Relaxed crystal structures

WRu2Ir (Cmcm), relaxed in r2SCAN:
{"group": "Cmcm", "cell": {"a": 5.489, "b": 9.465, "c": 4.357}, "sites": [["W", "4c", 0, 0.3356, 0.25], ["Ir", "4c", 0, 0.8338, 0.25], ["Ru", "8g", 0.2512, 0.0817, 0.25]]}

ReRu2Ir (Cmcm), relaxed in r2SCAN:
{"group": "Cmcm", "cell": {"a": 5.462, "b": 9.415, "c": 4.318}, "sites": [["Re", "4c", 0, 0.3355, 0.25], ["Ir", "4c", 0, 0.8328, 0.25], ["Ru", "8g", 0.2526, 0.0827, 0.25]]}

VRu2Ir (Cmcm), relaxed in r2SCAN:
{"group": "Cmcm", "cell": {"a": 5.421, "b": 9.396, "c": 4.261}, "sites": [["V", "4c", 0, 0.3366, 0.25], ["Ir", "4c", 0, 0.8315, 0.25], ["Ru", "8g", 0.2579, 0.0811, 0.25]]}

WRu2Os (Cmcm), relaxed in r2SCAN:
{"group": "Cmcm", "cell": {"a": 5.495, "b": 9.478, "c": 4.357}, "sites": [["W", "4c", 0, 0.3338, 0.25], ["Os", "4c", 0, 0.834, 0.25], ["Ru", "8g", 0.248, 0.0853, 0.25]]}

WRu2Ir (Ama2), relaxed in r2SCAN:
{"group": "Ama2", "cell": {"a": 4.354, "b": 9.502, "c": 5.473}, "sites": [["W", "4b", 0.25, 0.3325, 0], ["Ru", "4b", 0.25, 0.8334, -0.0022], ["Ir", "4b", 0.25, 0.0835, 0.2465], ["Ru", "4b", 0.25, 0.0841, 0.7488]]}

WRu2Ir (P4/mmm), relaxed in r2SCAN:
{"group": "P4/mmm", "cell": {"a": 3.849, "c": 3.833}, "sites": [["W", "1a", 0, 0, 0], ["Ir", "1c", 0.5, 0.5, 0], ["Ru", "2e", 0, 0.5, 0.5]]}

WRu2Ir (Pmm2), relaxed in r2SCAN:
{"group": "Pmm2", "cell": {"a": 2.75, "b": 4.361, "c": 4.735}, "sites": [["W", "1a", 0, 0, 0], ["Ru", "1c", 0.5, 0, 0.4838], ["Ru", "1b", 0, 0.5, 0.3318], ["Ir", "1d", 0.5, 0.5, 0.8254]]}
